Relaxed surfaces of Hg2ZnSe3 (Cc)

Miller indices refer to the conventional cell with roughly a = 7.4 Å, b = 12.9 Å, c = 7.4 Å, beta = 109.1°. A slab's termination, or an adsorbate's site, needn't be the most stable one. Unless it was free, the lattice is the bulk crystal's, which may come from another functional.

A (010) slab with O added as an adsorbate (8 Hg, 1 O, 12 Se and 4 Zn atoms), relaxed in RPBE with the first 16 atoms held:
25
Lattice="7.5299 0 0 -2.476 7.1174 0 0 0 25.2421" pbc="T T F"
Se 2.608 0.845 5.662
Se 5.224 4.326 5.957
Hg 2.824 3.346 6.531
Hg -2.163 6.917 6.461
Hg 3.68 0.049 8.012
Zn 6.234 3.599 8.118
Se 6.243 1.057 8.181
Se 1.146 4.407 8.324
Se 4.941 4.37 10.204
Zn 2.521 3.558 10.297
Hg 0.005 0.001 10.358
Se 2.543 1.037 10.368
Se 1.369 4.409 12.375
Hg -1.236 3.581 12.457
Hg 3.767 0.022 12.606
Se 6.371 0.85 12.688
Se 5.002 4.56 14.67
Se 2.362 0.898 14.781
Zn 5.023 7.082 14.814
Hg 2.34 3.758 14.885
Zn 3.976 0.124 16.412
Hg -1.008 3.161 16.357
Se 6.281 0.587 16.899
Se 1.25 4.186 17.359
O 0.816 5.879 17.611

A (010) slab with O added as an adsorbate (8 Hg, 1 O, 12 Se and 4 Zn atoms), relaxed in RPBE with the first 16 atoms held:
25
Lattice="7.5299 0 0 -2.476 7.1174 0 0 0 25.2421" pbc="T T F"
Se 1.337 4.602 5.656
Se 6.222 0.711 5.855
Hg -0.888 3.288 6.287
Zn 1.528 6.919 6.452
Zn 7.467 0.004 7.908
Se 2.365 0.871 7.917
Hg 2.492 3.67 7.925
Se 5.053 4.606 8.064
Hg 3.767 0.022 10.136
Se 6.371 0.85 10.054
Hg -1.236 3.581 10.285
Se 1.369 4.409 10.368
Hg 0.005 0.001 12.384
Se 2.543 1.037 12.375
Zn 2.521 3.558 12.445
Se 4.941 4.37 12.538
Se 1.152 4.438 14.366
Se 6.161 1.024 14.494
Zn -1.221 3.535 14.533
Hg 3.547 0.085 14.757
Hg 2.592 3.448 16.387
Hg 0.084 0.017 16.466
O 6.048 3.855 16.466
Se 2.53 0.868 17.093
Se 4.785 4.64 17.436

A (010) slab with O added as an adsorbate (8 Hg, 1 O, 12 Se and 4 Zn atoms), relaxed in RPBE with the first 16 atoms held:
25
Lattice="7.5299 0 0 -2.476 7.1174 0 0 0 25.2421" pbc="T T F"
Se 1.337 4.602 5.656
Se 6.222 0.711 5.855
Hg -0.888 3.288 6.287
Zn 1.528 6.919 6.452
Zn 7.467 0.004 7.908
Se 2.365 0.871 7.917
Hg 2.492 3.67 7.925
Se 5.053 4.606 8.064
Hg 3.767 0.022 10.136
Se 6.371 0.85 10.054
Hg -1.236 3.581 10.285
Se 1.369 4.409 10.368
Hg 0.005 0.001 12.384
Se 2.543 1.037 12.375
Zn 2.521 3.558 12.445
Se 4.941 4.37 12.538
Se 1.13 4.547 14.316
Zn -1.193 3.475 14.403
Hg 4.02 0.459 14.56
Se 6.591 0.986 14.689
Hg 1.586 2.921 16.275
Se 5.724 3.876 16.907
Hg -1.011 6.293 17.015
Se 3.129 1.095 17.176
O -0.373 3.134 17.605

A (010) slab (8 Hg, 12 Se and 4 Zn atoms), relaxed in RPBE with the first 16 atoms held:
24
Lattice="7.5299 0 0 -2.476 7.1174 0 0 0 25.2421" pbc="T T F"
Se 2.608 0.845 5.662
Se 5.224 4.326 5.957
Hg 2.824 3.346 6.531
Hg -2.163 6.917 6.461
Hg 3.68 0.049 8.012
Zn 6.234 3.599 8.118
Se 6.243 1.057 8.181
Se 1.146 4.407 8.324
Se 4.941 4.37 10.204
Zn 2.521 3.558 10.297
Hg 0.005 0.001 10.358
Se 2.543 1.037 10.368
Se 1.369 4.409 12.375
Hg -1.236 3.581 12.457
Hg 3.767 0.022 12.606
Se 6.371 0.85 12.688
Se 5.048 4.611 14.673
Zn 7.469 0.012 14.836
Se 2.369 0.872 14.825
Hg 2.484 3.668 14.819
Zn 1.533 6.92 16.292
Hg -0.891 3.306 16.445
Se 6.223 0.725 16.885
Se 1.343 4.604 17.089

A (010) slab with CO added as an adsorbate (1 C, 8 Hg, 1 O, 12 Se and 4 Zn atoms), relaxed in RPBE with the first 16 atoms held:
26
Lattice="7.5299 0 0 -2.476 7.1174 0 0 0 25.2421" pbc="T T F"
Se 2.608 0.845 5.662
Se 5.224 4.326 5.957
Hg 2.824 3.346 6.531
Hg -2.163 6.917 6.461
Hg 3.68 0.049 8.012
Zn 6.234 3.599 8.118
Se 6.243 1.057 8.181
Se 1.146 4.407 8.324
Se 4.941 4.37 10.204
Zn 2.521 3.558 10.297
Hg 0.005 0.001 10.358
Se 2.543 1.037 10.368
Se 1.369 4.409 12.375
Hg -1.236 3.581 12.457
Hg 3.767 0.022 12.606
Se 6.371 0.85 12.688
Se 5.048 4.607 14.682
Zn 7.474 0.013 14.825
Se 2.375 0.86 14.818
Hg 2.481 3.662 14.806
Hg -0.892 3.298 16.45
Zn 1.448 6.984 16.46
Se 6.236 0.719 16.887
Se 1.349 4.583 17.092
C 3.015 0.665 18.65
O 2.77 0.844 19.747

A (010) slab with Hg2Se2 beyond the crystal's formula (10 Hg, 14 Se and 4 Zn atoms), relaxed in r2SCAN+rVV10:
28
Lattice="7.2758 0 0 -2.3799 6.8906 0 0 0 27.164" pbc="T T F"
Se 2.475 0.824 6.84
Se 5.058 4.222 7.176
Hg 2.74 3.23 7.781
Hg -2.113 6.737 7.804
Hg 3.53 0.051 9.104
Zn 6.022 3.504 9.277
Se 5.985 1.054 9.457
Se 1.086 4.289 9.496
Se 4.743 4.266 11.285
Se 2.443 1.033 11.42
Zn 2.401 3.484 11.423
Hg -0.004 0.022 11.597
Se 1.262 4.329 13.389
Hg 5.996 3.538 13.515
Hg 3.548 0.093 13.649
Se 6.09 0.883 13.775
Hg 2.444 3.467 15.567
Zn 7.229 0.038 15.741
Se 4.891 4.479 15.744
Se 2.296 0.821 15.879
Se 5.914 0.844 17.668
Se 1.157 4.499 17.707
Zn 3.574 0.059 17.887
Hg 5.978 3.496 18.06
Hg 2.715 3.292 19.36
Hg -2.088 6.675 19.383
Se 2.61 0.776 19.988
Se 4.922 4.27 20.324

A (010) slab with Hg6Se6 beyond the crystal's formula (22 Hg, 30 Se and 8 Zn atoms), relaxed in r2SCAN+rVV10:
60
Lattice="7.29 0 0 -2.5396 13.7543 0 0 0 31.3928" pbc="T T F"
Se 3.221 8.048 6.874
Hg 5.321 7.926 8.12
Hg 2.525 6.12 8.251
Se 2.167 3.775 8.987
Se 4.809 11.218 8.974
Se 4.715 0.605 9.324
Se 0.051 7.775 9.548
Hg 4.562 3.114 9.952
Hg 4.552 13.637 10.013
Hg -0.317 10.466 10.07
Hg 3.666 10.056 11.06
Se 3.61 7.469 11.172
Hg 1.328 3.743 11.47
Zn 5.982 7.012 11.464
Zn 1.215 13.749 11.476
Se 1.491 0.931 11.603
Se 6.035 4.48 11.577
Se 1.341 11.294 11.802
Se 4.918 0.992 13.432
Se -0.075 7.845 13.435
Se 4.914 11.019 13.427
Zn 4.912 3.454 13.523
Hg 2.508 7.062 13.501
Zn -0.056 10.298 13.635
Hg -2.46 13.65 13.637
Se 2.617 4.318 13.65
Se 6.051 4.219 15.524
Hg -1.211 6.867 15.633
Se 1.13 11.145 15.581
Hg 3.817 0.065 15.659
Hg 3.705 10.388 15.695
Se 1.236 0.779 15.837
Hg 1.286 3.431 15.789
Se 3.568 7.713 15.819
Hg 4.89 3.324 17.729
Se 0.139 7.762 17.74
Zn 2.427 6.888 17.804
Zn -2.484 13.747 17.802
Se 5.013 0.698 17.949
Hg 0.075 10.511 17.893
Se 4.771 11.289 17.945
Se 2.451 4.429 17.962
Se 1.432 0.991 19.63
Se 6.315 4.36 19.766
Se 3.572 7.914 19.753
Zn 1.297 3.451 19.934
Hg -1.142 7.163 19.924
Zn 3.522 10.439 19.901
Se 1.158 10.913 20.224
Hg 1.233 13.504 20.315
Hg 7.062 0.14 21.351
Hg 4.634 3.322 21.375
Hg 2.115 6.569 21.404
Se 4.88 11.195 21.825
Se 2.266 4.07 22.078
Se 4.89 0.905 22.421
Se -0.285 7.201 22.396
Hg 0.062 9.546 23.134
Hg 2.859 11.346 23.255
Se 0.763 11.475 24.507

A (010) slab with Hg4Se8 beyond the crystal's formula (20 Hg, 32 Se and 8 Zn atoms), relaxed in r2SCAN+rVV10:
60
Lattice="7.29 0 0 -2.5396 13.7543 0 0 0 31.3928" pbc="T T F"
Se 3.277 8.427 7.148
Se 2.775 10.474 8.039
Hg 2.271 6.719 8.805
Se 2.181 4.131 8.9
Se 4.494 0.734 9.184
Se -0.343 7.587 9.217
Se 4.765 11.086 9.27
Hg 4.44 3.275 9.876
Hg 4.23 13.598 9.887
Hg 0.57 9.682 10.137
Zn 3.544 0.033 11.305
Hg 1.246 3.72 11.28
Zn 5.94 6.969 11.34
Se 3.577 7.64 11.263
Se 1.265 0.92 11.41
Se 5.961 4.474 11.586
Hg 3.973 10.185 11.67
Se 1.287 11.383 11.833
Se 4.715 1.04 13.294
Se -0.191 7.919 13.359
Zn 4.749 3.508 13.506
Hg 2.341 7.011 13.475
Hg 7.213 0.201 13.585
Se 2.438 4.303 13.575
Zn -0.068 10.376 13.647
Se 4.946 11.253 13.804
Se 5.94 4.287 15.483
Hg 1.177 13.701 15.493
Hg -1.272 6.955 15.572
Se 1.067 11.091 15.678
Se 1.197 0.827 15.794
Hg 1.186 3.473 15.782
Se 3.446 7.666 15.813
Hg 3.611 10.296 15.931
Se 5.046 0.949 17.599
Hg 4.728 3.656 17.726
Zn 0.026 0.065 17.784
Zn 2.283 6.942 17.827
Se -0.035 7.725 17.805
Se 2.221 4.474 18.019
Hg -0.098 10.421 17.982
Se 4.676 11.365 18.096
Se 1.37 1.064 19.598
Se 3.5 7.928 19.749
Hg 1.517 13.632 19.724
Se 6.069 4.353 19.914
Zn 1.068 3.487 20.031
Hg -1.238 7.141 20.112
Zn 3.499 10.415 20.095
Se 1.14 11.093 20.175
Hg -1.883 13.123 21.304
Hg 4.297 3.273 21.461
Hg 1.981 6.734 21.459
Se 4.857 0.784 22.128
Se 2.025 4.192 22.146
Se 4.498 11.022 22.224
Se -0.268 7.568 22.475
Hg -0.176 10.155 22.612
Se 2.877 0.158 23.374
Se 0.843 11.865 24.262

A (010) slab with Hg8Se4 beyond the crystal's formula (24 Hg, 28 Se and 8 Zn atoms), relaxed in r2SCAN+rVV10:
60
Lattice="7.29 0 0 -2.5396 13.7543 0 0 0 35.3589" pbc="T T F"
Hg 2.792 9.347 8.224
Hg 0.419 8.089 9.694
Se 6.096 4.223 10.906
Se 1.188 11.186 10.947
Se 1.179 0.696 11.245
Se 3.573 7.564 11.266
Hg 6.042 6.73 11.634
Hg 3.372 10.084 11.823
Hg 1.004 3.214 11.851
Hg 0.984 13.609 11.933
Hg 5.052 3.562 13.202
Hg 0.109 10.336 13.189
Zn 0.194 0.016 13.351
Zn 2.573 6.908 13.371
Se 0.255 7.707 13.542
Se 5.201 0.887 13.562
Se 2.544 4.434 13.567
Se 4.919 11.301 13.551
Se 1.34 0.982 15.356
Se 3.702 7.87 15.369
Zn 1.366 3.45 15.495
Se 6.324 4.215 15.516
Zn 3.734 10.342 15.489
Se 1.402 11.091 15.492
Hg -1.152 6.854 15.674
Hg 1.25 13.728 15.686
Se 2.523 4.259 17.468
Se 4.895 11.142 17.462
Hg 0.245 0.047 17.59
Hg 2.588 6.92 17.589
Hg 5.058 3.476 17.744
Hg 0.145 10.365 17.722
Se 4.989 0.819 17.865
Se 0.057 7.703 17.854
Hg 1.313 3.429 19.649
Hg 3.673 10.313 19.64
Zn 3.807 0.039 19.835
Se 1.476 0.791 19.828
Zn -1.104 6.905 19.828
Se 3.855 7.673 19.811
Se 6.154 4.436 19.969
Se 1.233 11.322 19.952
Se 4.982 1.01 21.773
Se 2.723 4.355 21.766
Se 0.066 7.895 21.758
Se 5.069 11.171 21.778
Zn 0.095 10.369 21.95
Zn 5.005 3.48 21.975
Hg 0.172 0.047 22.129
Hg 2.576 7.033 22.124
Hg 1.04 3.327 23.393
Hg 5.811 6.685 23.476
Hg 0.89 13.552 23.498
Hg 3.562 10.201 23.686
Se 5.987 4.165 24.082
Se 1.092 11.031 24.055
Se 1.246 0.901 24.372
Se 3.615 7.696 24.421
Hg -2.066 11.563 25.625
Hg 0.308 12.805 27.101

A (010) slab with SeZn beyond the crystal's formula (6 Hg, 10 Se and 4 Zn atoms), relaxed in r2SCAN+rVV10:
20
Lattice="7.2758 0 0 -2.3799 6.8906 0 0 0 22.6609" pbc="T T F"
Se 6.095 1.022 6.854
Se 1.156 4.164 7.097
Hg 1.565 6.664 7.599
Zn -0.984 3.255 7.677
Hg 7.151 0.142 9.103
Zn 2.346 3.489 9.109
Se 4.678 4.325 9.062
Se 2.374 1.053 9.28
Hg 6.02 3.529 11.222
Se 1.287 4.31 11.19
Hg 3.572 0.083 11.439
Se 6.115 0.865 11.471
Se 4.822 4.498 13.381
Zn 7.174 0.043 13.552
Se 2.23 0.88 13.599
Hg 2.323 3.587 13.557
Zn 1.464 6.7 14.984
Hg -0.883 3.219 15.062
Se 5.984 0.718 15.564
Se 1.268 4.467 15.807

A (010) slab with N added as an adsorbate (8 Hg, 1 N, 12 Se and 4 Zn atoms), relaxed in RPBE with the first 16 atoms held:
25
Lattice="7.5299 0 0 -2.476 7.1174 0 0 0 25.2421" pbc="T T F"
Se 2.608 0.845 5.662
Se 5.224 4.326 5.957
Hg 2.824 3.346 6.531
Hg -2.163 6.917 6.461
Hg 3.68 0.049 8.012
Zn 6.234 3.599 8.118
Se 6.243 1.057 8.181
Se 1.146 4.407 8.324
Se 4.941 4.37 10.204
Zn 2.521 3.558 10.297
Hg 0.005 0.001 10.358
Se 2.543 1.037 10.368
Se 1.369 4.409 12.375
Hg -1.236 3.581 12.457
Hg 3.767 0.022 12.606
Se 6.371 0.85 12.688
Se 5.083 4.615 14.701
Hg 2.527 3.564 14.797
Zn 7.376 0.03 14.865
Se 2.327 0.798 14.857
Zn 1.633 6.773 16.104
N 5.923 0.427 16.17
Hg -0.811 3.777 16.67
Se 1.594 4.609 17.148
Se 5.871 1.445 17.667

A (010) slab with N added as an adsorbate (8 Hg, 1 N, 12 Se and 4 Zn atoms), relaxed in RPBE with the first 16 atoms held:
25
Lattice="7.5299 0 0 -2.476 7.1174 0 0 0 25.2421" pbc="T T F"
Se 2.608 0.845 5.662
Se 5.224 4.326 5.957
Hg 2.824 3.346 6.531
Hg -2.163 6.917 6.461
Hg 3.68 0.049 8.012
Zn 6.234 3.599 8.118
Se 6.243 1.057 8.181
Se 1.146 4.407 8.324
Se 4.941 4.37 10.204
Zn 2.521 3.558 10.297
Hg 0.005 0.001 10.358
Se 2.543 1.037 10.368
Se 1.369 4.409 12.375
Hg -1.236 3.581 12.457
Hg 3.767 0.022 12.606
Se 6.371 0.85 12.688
Se 4.833 4.635 14.573
Zn 0.001 0.015 14.836
Se 2.416 0.808 14.85
Hg 2.062 3.689 14.94
Hg 6.096 3.095 16.182
Zn 3.932 0.003 16.586
Se 6.283 0.649 16.948
Se 1.093 4.085 17.444
N 0.935 5.763 17.856

A (010) slab with H added as an adsorbate (1 H, 8 Hg, 12 Se and 4 Zn atoms), relaxed in RPBE with the first 16 atoms held:
25
Lattice="7.5299 0 0 -2.476 7.1174 0 0 0 25.2421" pbc="T T F"
Se 2.608 0.845 5.662
Se 5.224 4.326 5.957
Hg 2.824 3.346 6.531
Hg -2.163 6.917 6.461
Hg 3.68 0.049 8.012
Zn 6.234 3.599 8.118
Se 6.243 1.057 8.181
Se 1.146 4.407 8.324
Se 4.941 4.37 10.204
Zn 2.521 3.558 10.297
Hg 0.005 0.001 10.358
Se 2.543 1.037 10.368
Se 1.369 4.409 12.375
Hg -1.236 3.581 12.457
Hg 3.767 0.022 12.606
Se 6.371 0.85 12.688
Se 4.941 4.544 14.731
Zn 5.054 7.056 14.699
Se 2.411 0.73 14.931
Hg 2.198 3.597 15.043
Hg -0.802 4.458 16.503
Zn 1.478 6.827 16.546
Se 6.129 0.902 16.672
H 6.692 0.058 17.753
Se 1.195 4.886 17.932

A (010) slab with H added as an adsorbate (1 H, 8 Hg, 12 Se and 4 Zn atoms), relaxed in RPBE with the first 16 atoms held:
25
Lattice="7.5299 0 0 -2.476 7.1174 0 0 0 25.2421" pbc="T T F"
Se 1.337 4.602 5.656
Se 6.222 0.711 5.855
Hg -0.888 3.288 6.287
Zn 1.528 6.919 6.452
Zn 7.467 0.004 7.908
Se 2.365 0.871 7.917
Hg 2.492 3.67 7.925
Se 5.053 4.606 8.064
Hg 3.767 0.022 10.136
Se 6.371 0.85 10.054
Hg -1.236 3.581 10.285
Se 1.369 4.409 10.368
Hg 0.005 0.001 12.384
Se 2.543 1.037 12.375
Zn 2.521 3.558 12.445
Se 4.941 4.37 12.538
Zn 6.303 3.496 14.471
Se 1.19 4.3 14.507
Se 6.155 0.99 14.633
Hg 3.397 0.017 14.922
Hg 0.333 0.786 16.48
Hg 2.682 3.203 16.453
Se 5.065 4.54 16.487
H 5.696 3.749 17.572
Se 2.271 1.161 18.009

A (13-3) slab (20 Hg, 30 Se and 10 Zn atoms), relaxed in r2SCAN+rVV10 with the first 12 atoms held:
60
Lattice="12.6477 0 0 -4.2072 11.9689 0 0 0 22.8861" pbc="T T F"
Se 2.647 8.245 11.28
Zn 0.62 0.755 11.42
Hg 9.061 0.775 11.441
Se 7.012 2.477 11.431
Hg 9.064 6.69 11.4
Hg 4.932 0.829 11.486
Se 2.621 2.15 11.451
Se 11.305 2.202 11.486
Zn 0.672 6.805 11.466
Hg 4.866 6.784 11.458
Se -1.362 8.153 11.462
Se 6.999 8.357 11.607
Se 2.591 2.231 6.965
Se 11.331 2.239 6.994
Se -1.704 8.24 6.998
Se 7.114 8.24 7.031
Se 2.77 8.492 7.124
Se 6.961 2.523 7.187
Hg 0.577 7.27 7.733
Zn 0.641 1.126 7.779
Hg 4.827 1.177 7.767
Hg 9.093 1.172 7.758
Hg 4.872 7.133 7.772
Zn 9.032 7.05 7.788
Hg 2.682 3.63 9.188
Hg 11.269 3.656 9.213
Se 9.001 5.161 9.236
Hg 6.999 9.644 9.241
Hg -1.497 9.651 9.22
Zn 2.727 9.691 9.237
Zn 6.975 3.749 9.28
Se 4.93 5.094 9.38
Se 0.74 11.115 9.393
Se 4.741 11.086 9.36
Se -3.571 11.352 9.398
Se 0.657 5.339 9.501
Se -3.634 11.174 13.35
Se 8.997 5.079 13.532
Se 0.713 5.383 13.477
Zn 6.95 3.728 13.589
Se 4.97 5.168 13.562
Hg 2.766 9.557 13.628
Zn 7.008 9.776 13.643
Se 4.952 11.108 13.555
Hg 2.777 3.644 13.691
Hg 11.286 3.697 13.748
Hg -1.449 9.66 13.713
Se 0.687 11.281 13.66
Hg 0.718 1.075 15.14
Zn 4.876 1.205 15.095
Zn 0.667 7.121 15.104
Hg 9.118 7.135 15.108
Hg 9.082 1.209 15.157
Hg 4.912 7.23 15.182
Se 6.848 2.43 15.635
Se 7.05 8.565 15.748
Se 2.898 2.248 15.925
Se -1.298 8.211 15.907
Se 2.624 8.228 15.899
Se 11.257 2.341 15.999

A (22-1) slab (16 Hg, 24 Se and 8 Zn atoms), relaxed in r2SCAN+rVV10 with the first 17 atoms held:
48
Lattice="7.3264 0 0 -1.2635 13.9296 0 0 0 26.3426" pbc="T T F"
Zn 0.909 12.281 10.925
Se 0.808 9.848 11.278
Zn 5.888 8.89 11.492
Se 5.971 6.473 11.948
Hg 3.511 5.478 12.006
Hg 1.002 2.085 12.525
Se 3.535 2.876 12.522
Se -0.18 13.372 12.817
Hg 4.606 12.613 13.028
Se 4.677 9.969 13.314
Hg 2.137 9.197 13.481
Se 2.04 6.584 13.929
Zn -0.273 5.817 14.047
Se 6.953 3.383 14.4
Zn 4.706 2.425 14.614
Se 4.789 0.008 15.07
Hg 1.066 12.943 15.128
Se 0.589 9.534 6.97
Hg 6.544 7.557 7.45
Se 5.734 5.201 7.584
Se 3.23 2.398 8.131
Zn 3.592 4.719 8.564
Se 0.09 13.015 8.725
Hg 2.135 9.132 8.902
Zn 1.263 1.446 9.075
Hg 5.407 11.6 9.238
Se 4.69 9.179 9.359
Hg -0.147 5.212 9.84
Se 2.26 6.244 9.764
Hg 4.448 1.516 10.276
Se 6.96 2.584 10.338
Se 3.313 12.894 10.748
Hg 5.719 9.738 15.72
Se 1.037 10.357 15.682
Se 5.934 6.993 15.887
Hg 3.38 6.258 16.2
Se 3.499 3.533 16.455
Hg 0.851 3.032 16.681
Se 0.629 0.242 16.878
Zn 2.595 9.587 17.308
Zn 4.411 13.127 17.251
Hg 0.221 6.347 17.775
Se 4.587 10.795 17.821
Hg 2.603 0.244 18.335
Hg 5.199 2.895 18.3
Se 2.474 7.464 18.384
Se 0.068 3.995 19.007
Se 4.854 0.405 19.278

A (111) slab (12 Hg, 18 Se and 6 Zn atoms), relaxed in r2SCAN+rVV10 with the first 14 atoms held:
36
Lattice="7.3264 0 0 -2.5178 10.8439 0 0 0 25.8692" pbc="T T F"
Se -2.091 9.09 10.778
Se 2.759 3.717 11.081
Hg 2.775 8.539 11.609
Hg 0.219 3.184 11.664
Se -1.109 5.416 12.211
Se 1.529 10.751 12.402
Zn 3.97 4.748 12.931
Hg -1.011 10.186 12.952
Se 2.799 6.782 13.596
Se 0.123 1.481 13.695
Zn 5.136 0.991 14.298
Hg 0.266 6.38 14.278
Se 4.053 3.136 14.789
Se -0.94 8.607 15.091
Se 4.181 9.204 6.94
Hg 2.001 10.1 7.575
Se 2.542 0.743 8.005
Se 5.227 6.064 8.206
Zn -2.018 10.388 8.64
Hg 5.955 3.771 8.729
Hg 2.946 5.818 9.455
Se 1.232 7.693 9.552
Se 6.514 1.577 9.707
Hg 3.704 1.294 10.238
Zn -0.972 6.963 10.265
Hg 1.697 2.328 15.69
Hg 3.937 7.832 15.775
Se 2.354 10.147 16.074
Se 0.351 4.652 16.348
Hg 5.099 4.788 16.683
Zn 0.125 9.487 17.224
Hg 6.867 0.113 17.269
Zn 1.32 6.363 17.77
Se 1.772 0.886 17.91
Se 3.718 6.461 17.993
Se 0.114 7.932 18.934
